Relaxed structures: amorphous Ca55La25Ti20

A learned potential made each cell by melting and quenching, and DFT then relaxed it at 0 K.

A cell of the glass, with its volume free (Ca54La24Ti20), relaxed in r2SCAN:
98
Lattice="15.3172 0 0 0 15.3172 0 0 0 15.3172" pbc="T T T"
Ca 14.797 7.721 0.009
Ca 6.279 13.314 0.193
Ti 10.636 1.547 0.51
Ca 1.001 1.334 0.856
La 3.755 6.704 0.909
Ca 1.934 10.561 0.926
Ca 7.589 7.052 1.154
Ti 8.317 2.988 1.335
Ti 3.535 3.48 1.381
Ti 5.946 1.502 1.463
Ca 11.516 4.97 1.494
Ti 8.374 0.399 1.553
Ca 0.471 4.869 2.023
Ca 11.141 8.68 1.967
Ca 8.405 11.211 2.017
Ti 11.86 14.886 2.097
Ti 5.9 3.994 2.444
Ca 3.457 13.981 2.535
Ca 5.011 9.785 2.67
La 14.739 13.616 2.801
Ti 11.473 12.248 2.935
La 13.4 2.197 2.966
Ti 9.542 13.997 3.234
Ti 6.7 14.624 3.224
Ca 14.285 9.925 3.302
Ti 4.253 1.869 3.514
La 10.322 1.836 3.817
Ti 7.152 1.978 3.808
La 8.857 4.893 4.072
Ti 3.094 4.011 4.185
La 1.104 1.419 4.298
Ca 1.927 7.439 4.349
La 5.44 6.122 4.535
Ca 8.151 8.665 4.529
La 13.052 6.535 4.613
Ca 2.02 11.099 4.825
Ti 9.447 12.07 4.99
La 6.144 12.392 4.976
La 12.027 14.495 5.12
Ti 5.221 0.274 5.315
La 11.401 10.177 5.629
Ti 5.474 3.156 5.707
La 0.306 4.594 5.777
Ca 2.511 14.156 6.175
La 8.234 15.145 6.176
Ti 3.221 2.162 6.422
Ca 12.063 3.502 6.491
Ti 3.482 4.993 6.603
Ca 4.597 9.326 6.588
Ca 14.785 9.048 6.965
Ca 14.365 12.593 7.027
Ca 10.089 6.843 7.181
Ca 14.789 1.041 7.35
La 8.214 3.184 7.406
La 8.128 10.322 7.568
Ti 5.523 1.197 7.796
La 6.39 6.336 7.944
Ca 10.487 12.817 8.243
Ti 4.831 3.553 8.351
Ca 5.578 13.124 8.365
Ca 13.667 6.143 8.543
Ca 2.154 7.429 8.51
Ca 11.193 0.903 8.928
Ca 1.681 3.632 9.174
Ca 2.03 11.41 9.186
Ca 2.58 0.072 9.297
Ca 11.624 9.506 9.542
Ca 7.834 0.165 10.23
Ca 10.75 4.729 10.189
Ca 5.247 9.522 10.308
Ca 14.499 14.21 10.48
Ca 13.765 2.819 10.56
La 4.256 5.81 10.781
Ca 8.568 7.803 10.819
Ca 7.414 4.01 10.927
Ca 4.689 1.934 11.277
Ca 7.983 11.82 11.441
Ca 0.177 6.228 11.637
Ca 14.56 10.215 11.679
Ca 11.428 12.981 11.849
Ca 4.485 13.224 11.951
Ca 1.122 1.502 12.446
La 10.691 1.763 12.626
Ca 12.128 7.175 12.761
Ca 2.569 8.781 12.844
La 6.013 7.003 13.062
Ca 1.225 13.098 13.691
La 7.956 0.94 13.911
La 2.438 4.706 13.905
Ca 9.372 4.951 13.952
Ca 9.633 9.685 13.988
Ca 13.69 3.775 14.19
La 5.757 9.949 14.216
Ca 13.402 15.23 14.428
La 5.73 4.035 14.497
Ca 3.943 0.628 14.582
Ca 13.158 11.386 15.211
La 10.122 13.581 15.249

A cell of the glass, with its volume free (Ca56La26Ti20), relaxed in r2SCAN:
102
Lattice="15.522 0 0 0 15.522 0 0 0 15.522" pbc="T T T"
Ti 0.873 10.558 0
La 3.95 11.644 0.041
Ca 2.714 3.925 0.241
Ti 0.452 13.617 0.263
La 0.447 1.147 0.848
La 3.302 15.066 0.757
Ti 13.788 9.294 0.933
Ti 13.514 14.633 1.076
Ca 8.457 2.448 1.404
La 6.644 14.378 1.372
Ca 6.447 9.369 1.624
Ti 14.652 11.799 1.743
Ca 12.508 2.804 1.847
Ti 2.878 9.515 1.845
Ca 12.711 6.519 2.122
Ti 12.024 12.402 2.064
Ti 1.824 12.112 2.193
Ca 0.788 6.341 2.289
La 10.426 9.201 2.346
Ti 0.399 9.574 2.531
La 10.317 15.043 2.504
Ca 8.818 6.024 2.655
Ca 4.868 2.537 2.832
Ti 15.466 14.116 2.966
Ca 4.457 6.484 3.183
La 9.049 12.294 3.194
La 0.933 2.47 3.621
Ti 13.29 10.28 3.58
Ca 4.913 11.891 3.953
Ca 13.449 0.647 4.322
Ti 13.332 12.8 4.341
Ti 0.249 11.711 4.383
Ca 2.862 14.904 4.422
Ca 7.128 0.105 4.717
Ca 10.236 2.761 4.887
Ca 7.405 8.801 5.048
Ca 13.693 4.287 5.19
Ca 2.416 9.295 5.205
Ca 14.497 7.836 5.328
Ca 7.219 4.603 5.575
La 10.913 10.586 5.641
Ca 10.808 6.803 5.679
Ca 1.765 5.202 5.911
La 15.322 14.093 6.291
Ca 10.986 14.359 6.428
Ca 4.384 2.354 6.676
La 7.849 12.461 6.659
La 13.994 10.952 6.891
Ca 4.703 6.846 7.049
La 0.728 1.557 7.184
La 4.774 14.297 7.704
Ca 12.676 1.877 7.769
Ca 5.235 10.431 7.786
Ca 8.279 1.339 7.981
Ca 1.744 11.814 8.348
Ca 8.464 8.528 8.61
Ca 14.465 5.175 8.72
Ca 10.363 4.683 8.786
Ca 1.147 8.131 8.863
Ca 12.492 8.193 8.855
Ca 10.917 11.884 9.114
Ca 6.601 4.638 9.211
Ca 2.7 3.942 9.459
La 2.309 15.312 9.509
Ca 14.184 14.363 9.65
La 7.634 13.642 9.806
Ca 4.632 7.793 10.508
Ca 10.904 0.495 10.648
Ca 5.516 1.196 10.68
Ca 4.341 11.79 10.853
Ca 14.72 2.357 10.986
La 14.355 11.097 11.072
La 8.274 11.036 11.688
Ca 8.311 6.727 11.929
La 12.335 5.451 11.999
Ti 14.231 7.89 12.11
La 11.268 9.079 12.096
Ca 8.532 3.032 12.169
Ca 1.079 5.709 12.242
Ca 4.76 4.688 12.477
Ca 1.751 9.476 12.457
La 11.455 12.731 12.573
Ca 2.282 1.479 12.943
La 1.316 13.192 12.874
Ca 5.353 13.924 13.225
La 8.691 14.838 13.425
Ca 5.892 9.25 13.539
La 14.14 15.301 13.488
Ti 14.141 9.847 13.854
Ca 11.353 1.593 14.32
Ti 12.7 7.718 14.459
Ca 5.763 1.849 14.59
Ti 13.91 12.423 14.595
Ca 14.489 4.486 14.803
Ti 15.43 7.839 14.879
La 9.44 8.583 14.909
Ca 10.343 5.134 14.955
Ca 3.181 7.443 14.988
La 8.691 12.064 15.219
Ti 11.75 10.771 15.288
Ti 11.472 13.71 15.297
Ca 6.516 5.658 15.441

A cell of the glass, with its volume free (Ca54La24Ti20), relaxed in r2SCAN:
98
Lattice="15.3179 0 0 0 15.3179 0 0 0 15.3179" pbc="T T T"
Ti 14.893 0.896 0.023
La 7.538 13.092 0.044
Ti 12.26 2.034 0.126
La 14.651 4.296 0.631
Ti 8.298 0.833 0.837
Ti 12.892 14.785 0.849
Ti 9.698 3.436 1.044
Ca 2.268 6.596 1.021
La 6.396 3.628 1.071
Ca 9.956 9.573 1.152
Ca 1.39 10.092 1.152
Ca 13.308 11.266 1.648
La 1.805 1.745 1.738
Ca 5.076 0.375 1.773
Ti 10.845 1.121 2.085
La 11.114 6.245 2.247
Ca 0.775 13.832 2.213
La 10.079 13.518 2.302
Ti 13.787 1.603 2.504
Ti 12.052 3.474 2.53
La 7.769 6.506 2.593
Ca 4.463 8.746 2.694
Ti 8.373 2.022 2.97
Ca 14.344 7.459 2.961
La 4.348 4.295 3.42
Ca 4.113 12.487 3.596
La 0.883 4.116 3.72
Ti 9.65 4.107 3.726
Ca 7.576 10.685 3.755
Ca 13.144 13.82 4.381
Ca 7.423 14.636 4.372
Ca 11.65 9.843 4.644
Ca 0.428 10.55 4.676
Ca 3.878 0.915 5.142
La 10.872 1.437 5.082
Ca 13.005 4.599 5.308
Ca 5.643 6.844 5.493
La 1.922 7.094 5.456
Ca 0.157 1.178 5.552
Ca 9.731 6.921 5.7
Ca 7.2 3.121 5.784
La 3.873 10.076 6.438
Ca 10 12.593 6.492
Ca 1.65 13.273 6.8
Ca 13.871 7.722 7.08
Ca 7.307 9.591 7.184
La 5.38 13.107 7.263
Ca 3.572 4.307 7.4
Ca 13.649 11.704 7.618
Ca 12.629 0.238 7.789
Ca 10.41 3.981 7.822
Ca 8.767 0.185 8.319
Ca 7.117 5.902 8.42
Ti 4.199 7.847 8.525
Ca 14.934 3.444 8.586
Ca 10.697 9.112 8.747
La 1.484 9.693 8.737
Ca 2.803 0.848 8.771
Ti 4.769 10.484 9.272
La 1.575 6.612 9.676
Ca 7.973 11.837 9.742
Ca 6.559 2.59 9.841
Ti 6.349 8.477 10.188
Ca 11.517 13.022 10.335
Ca 14.995 14.784 10.301
Ti 4.704 6.148 10.547
Ca 13.053 6.236 10.588
Ca 11.577 2.28 10.669
Ca 2.438 12.466 10.676
Ca 5.414 14.408 10.69
Ca 9.378 5.914 11.007
Ca 13.724 10.049 11.139
Ti 3.82 8.543 11.174
Ca 3.088 3.44 11.305
Ca 8.823 14.598 12.141
Ca 9.269 9.413 12.34
La 5.581 11.097 12.353
Ca 14.961 2.975 12.496
La 6.411 4.715 12.74
La 0.818 6.727 12.807
Ti 5.942 7.736 12.798
La 1.605 9.714 13.02
La 12.83 0.013 13.112
Ca 2.182 0.191 13.207
Ti 3.782 6.284 13.168
Ca 9.258 2.552 13.353
Ca 5.878 0.955 13.653
La 12.036 4.862 13.947
La 14.898 12.878 13.947
Ca 11.143 12.087 13.995
Ti 3.923 8.693 14.332
Ca 13.141 8.43 14.502
Ca 8.83 6.473 14.619
La 3.265 3.547 14.999
Ca 3.615 12.576 14.995
Ti 10.446 15.101 15.01
La 6.489 9.805 15.187
Ti 5.46 6.67 15.306

A cell of the glass, with its volume free (Ca56La26Ti20), relaxed in r2SCAN:
102
Lattice="15.5489 0 0 0 15.5489 0 0 0 15.5489" pbc="T T T"
Ca 7.968 10.584 0.374
Ca 4.685 4.702 0.514
Ca 4.808 8.704 0.659
Ca 0.859 9.053 0.818
Ca 7.357 14.485 0.95
La 10.573 0.889 0.97
Ca 14.081 2.378 1.097
Ca 3.977 12.522 1.12
La 7.8 2.802 1.443
La 1.054 5.473 1.468
Ca 1.58 0.363 1.589
La 13.542 6.555 1.661
Ca 8.001 6.663 1.78
Ca 13.531 14.181 1.942
La 4.925 1.409 2.42
Ca 11.081 9.548 2.395
Ca 10.635 4.179 3.492
Ca 9.778 13.009 3.591
Ca 4.595 6.565 3.764
Ca 7.114 9.922 3.807
Ca 3.211 9.989 3.817
La 2.254 3.417 4.026
La 14.512 10.421 4.011
Ca 5.65 13.508 4.182
Ca 8.16 0.735 4.325
La 14.452 4.186 4.336
Ca 1.437 13.183 4.259
La 0.596 7.191 4.492
La 11.749 0.783 4.661
La 15.274 0.807 4.991
Ca 12.417 7.186 5.12
La 3.342 0.87 5.44
Ca 5.959 3.535 5.393
Ca 8.35 6.663 5.594
La 13.04 13.313 5.565
La 10.636 10.083 6.212
La 12.623 3.32 6.846
Ti 13.815 9.851 6.823
Ca 5.418 8.73 6.946
La 1.478 9.539 6.902
Ca 7.678 11.924 7.034
Ca 3.939 12.281 7.079
Ca 3.052 5.759 7.156
Ti 15.431 12.096 7.198
La 10.225 14.718 7.41
Ca 9.137 2.749 7.525
Ca 0.625 3.135 7.531
Ca 6.323 15.459 7.505
La 13.869 0.074 7.997
Ca 1.661 14.712 8.108
Ca 10.921 6.218 8.166
Ca 14.656 6.894 8.216
Ti 12.704 11.958 8.219
La 4.031 2.503 8.908
Ti 12.046 9.498 8.893
Ca 6.682 5.533 9.039
Ti 10.319 11.689 9.161
Ti 14.673 10.496 9.264
Ca 8.682 8.808 9.387
Ti 11.983 1.579 9.712
Ti 11.708 14.07 9.849
Ti 14.602 13.143 9.981
La 1.866 11.588 10.126
Ca 3.526 7.92 10.207
Ca 5.707 10.914 10.229
Ca 8.145 13.688 10.462
Ti 9.851 0.626 10.57
La 6.947 1.996 10.59
La 13.36 3.992 10.595
Ca 4.373 14.656 10.638
Ca 1.314 4.934 10.797
La 9.936 4.061 10.897
Ti 12.469 11.592 10.935
La 0.752 1.277 11.012
Ca 11.96 7.646 11.495
Ca 0.05 8.383 11.623
Ti 13.363 15.5 11.651
La 4.659 4.309 11.859
Ti 15.092 11.441 12.064
Ti 0.492 13.854 12.166
Ca 9.639 10.872 12.404
Ti 10.943 14.283 12.449
Ti 11.402 1.734 12.497
Ca 6.527 8.075 12.83
Ti 13.474 13.207 13.047
Ti 13.984 2.171 13.253
Ca 2.926 10.677 13.332
La 8.633 0.627 13.407
Ca 6.249 12.722 13.463
Ca 7.759 4.552 13.746
Ca 14.483 5.654 13.816
Ca 2.69 6.807 13.808
Ti 15.249 15.546 13.807
Ca 2.926 14.674 13.865
Ca 1.7 2.917 14.231
Ti 12.602 0.01 14.283
Ca 5.355 1.49 14.263
Ca 13.171 9.896 14.381
Ca 10.175 7.631 14.658
Ca 11.269 4.056 14.862
Ca 0.233 12.565 15.28
Ca 10.906 12.798 15.361

A cell of the glass, with its volume free (Ca54La24Ti20), relaxed in r2SCAN:
98
Lattice="15.3119 0 0 0 15.3119 0 0 0 15.3119" pbc="T T T"
Ti 7.588 8.76 0.015
Ca 15 3.108 0.087
Ti 3.488 5.64 0.313
Ti 13.079 13.044 0.438
Ca 14.987 6.999 0.663
La 3.718 13.282 0.712
La 6.671 14.783 0.664
La 6.751 5.559 0.812
Ti 4.015 10.078 0.782
Ti 0.434 12.588 0.844
Ti 1.247 9.91 1.049
Ti 10.334 13.227 0.986
Ca 9.385 1.893 1.142
Ti 11.59 10.932 1.298
Ca 11.838 4.79 1.42
Ti 3.239 7.773 1.711
La 9.359 8.036 1.984
Ti 5.919 8.421 2.028
Ca 7.036 11.494 2.095
Ca 13.232 0.621 2.195
Ti 14.452 10.975 2.533
Ca 1.755 0.379 2.658
Ca 5.85 2.387 2.811
Ca 1.549 4.384 2.823
Ti 1.886 11.942 2.949
Ti 12.228 12.997 3.013
La 12.584 8.586 3.197
Ti 14.827 13.301 3.598
La 4.11 9.977 3.839
Ca 8.973 14.552 3.826
Ca 8.68 4.937 3.962
Ca 4.602 5.973 3.952
Ca 0.777 8.019 3.955
La 9.983 10.987 4.056
Ca 4.883 14.147 4.214
Ca 10.956 2.177 4.744
Ca 13.054 5.361 4.828
Ti 13.129 11.341 5.026
Ca 7.06 8.845 5.182
Ca 14.73 2.079 5.346
La 0.624 10.99 5.535
La 12.512 14.184 5.724
Ca 3.645 2.649 5.822
La 7.227 1.632 6.101
Ca 10.288 7.642 6.221
Ca 1.312 14.504 6.262
Ca 1.164 5.45 6.524
Ca 7.359 12.569 6.753
Ca 6.504 5.388 6.95
Ca 3.776 11.779 6.959
Ca 3.585 8.141 7.307
Ca 13.756 8.526 7.256
Ca 9.79 4.105 7.64
Ca 9.926 0.2 7.847
Ca 10.644 11.222 7.835
La 14.017 12.524 8.203
Ca 4.622 15.216 8.281
Ca 13.292 4.162 8.543
Ca 1.279 2.288 8.611
Ca 7.36 8.863 8.842
La 13.45 0.201 9.072
La 6.881 2.467 9.441
Ca 3.868 4.938 9.358
Ca 1.299 10.261 9.621
Ca 0.435 6.555 10.04
Ca 10.766 7.052 10.1
Ca 7.618 14.286 10.195
Ca 5.127 11.525 10.257
Ca 1.688 14.026 10.256
La 7.51 5.37 10.599
Ca 12.678 10.032 10.909
La 11.385 13.886 10.911
Ca 10.573 2.462 10.993
Ca 3.478 2.037 11.525
Ca 3.967 8.138 11.5
La 9.071 11.08 11.603
Ca 14.776 2.213 11.743
La 7.801 7.992 12.563
Ca 14.378 12.739 12.605
Ca 13.153 5.438 12.701
Ca 4.864 14.386 12.669
La 15.307 8.964 13.038
La 5.315 4.957 13.068
Ca 7.327 1.935 13.165
La 1.826 5.146 13.166
La 2.404 11.262 13.514
La 8.836 13.808 13.551
Ca 9.5 5.021 13.771
La 6.078 11.072 13.861
Ca 12.085 0.551 14.036
Ti 11.368 11.923 14.017
Ca 11.339 8.492 14.183
Ca 1.092 15.25 14.17
Ti 2.404 8.131 14.59
Ti 5.066 7.825 14.794
Ti 9.212 10.928 14.98
La 3.688 2.573 15.242
Ti 13.964 10.589 15.169

A cell of the glass, with its volume free (Ca56La26Ti20), relaxed in r2SCAN:
102
Lattice="15.5152 0 0 0 15.5152 0 0 0 15.5152" pbc="T T T"
La 0.79 0.752 0.023
La 13.711 3.138 0.142
La 5.507 3.132 0.199
Ca 12.977 9.932 0.198
La 4.261 15.196 0.196
Ca 13.63 13.6 0.371
Ca 1.26 8.638 0.503
La 10.411 3.839 0.59
Ca 7.392 9.592 1.235
La 7.625 1.299 1.675
La 6.798 13.267 1.755
Ca 11.2 0.579 2.041
Ca 7.604 5.749 1.967
Ca 14.053 6.925 2.247
Ca 3.838 10.905 2.232
Ca 10.336 12.105 2.194
Ca 2.729 2.638 2.527
Ca 3.767 6.377 2.505
Ca 10.584 7.911 2.868
Ca 15.363 10.987 2.99
Ca 1.91 14.285 3.049
Ca 14.71 1.656 3.402
Ca 12.138 4.154 3.808
Ca 5.241 0.346 4.118
Ca 13.284 13.585 4.21
Ca 5.689 4.009 4.625
Ca 0.606 5.278 4.566
Ca 9.077 2.774 4.68
Ca 5.953 8.432 4.698
La 5.831 12.334 4.695
Ca 2.178 8.671 4.784
Ca 8.993 14.273 4.912
La 12.125 10.245 5.147
La 8.742 10.535 5.328
Ti 14.701 8.699 5.405
Ca 8.911 6.418 5.78
La 2.315 12.087 5.896
Ca 2.617 2.565 6.329
Ca 12.002 0.688 6.393
Ca 0.139 15.129 6.353
La 12.665 6.522 6.465
Ti 14.655 11.527 6.556
Ca 3.745 6.219 6.927
Ca 14.52 3.266 7.254
Ca 7.32 0.979 7.367
Ca 3.994 14.739 7.355
Ti 0.195 7.075 7.451
Ti 0.815 9.615 7.595
La 11.754 12.438 7.64
Ti 13.742 9.065 7.776
La 4.124 10.346 7.803
La 6.786 12.377 7.918
Ca 10.544 3.603 8.235
Ca 6.936 4.555 8.236
Ca 10.39 8.924 8.227
Ti 0.928 12.672 8.346
Ca 6.75 8.48 8.831
Ti 14.114 13.793 8.883
Ti 2.52 8.014 9.262
Ti 14.525 11.097 9.392
Ca 4.451 2.211 9.628
Ca 1.571 4.758 9.585
Ca 10.016 15.127 9.553
La 1.188 0.393 9.677
Ti 3.287 12.944 9.801
Ti 15.427 8.456 9.871
Ca 13.413 5.855 9.99
Ca 13.122 1.265 10.141
Ti 1.809 10.53 10.168
La 6.36 14.487 10.517
Ca 8.963 11.576 10.599
Ca 9.357 6.321 10.684
Ti 5.433 11.381 10.763
Ti 0.793 12.977 10.906
Ca 4.936 5.928 11.04
Ti 4.126 9.328 11.092
La 7.815 2.211 11.414
Ca 12.211 9.182 11.46
Ca 12.596 12.975 11.649
Ti 3.008 11.904 12.224
La 1.716 7.554 12.256
La 3.583 15.064 12.332
Ca 15.367 3.272 12.435
Ca 11.244 3.719 12.506
Ca 7.248 8.886 12.601
Ti 8.77 14.974 12.712
La 15.403 15.194 12.772
La 0.016 10.635 12.915
La 3.543 2.7 13.205
La 7.602 4.582 13.713
La 6.391 12.795 13.712
Ca 11.767 0.412 13.829
Ca 13.846 6.603 13.846
Ti 6.63 0.512 13.988
Ca 9.945 11.705 14.137
Ti 8.962 1.702 14.295
Ca 4.175 10.072 14.295
Ca 4.765 6.63 14.629
Ca 10.188 7.421 14.577
La 1.505 12.752 15.054
Ti 8.786 14.68 15.198
Ca 1.414 4.86 15.494
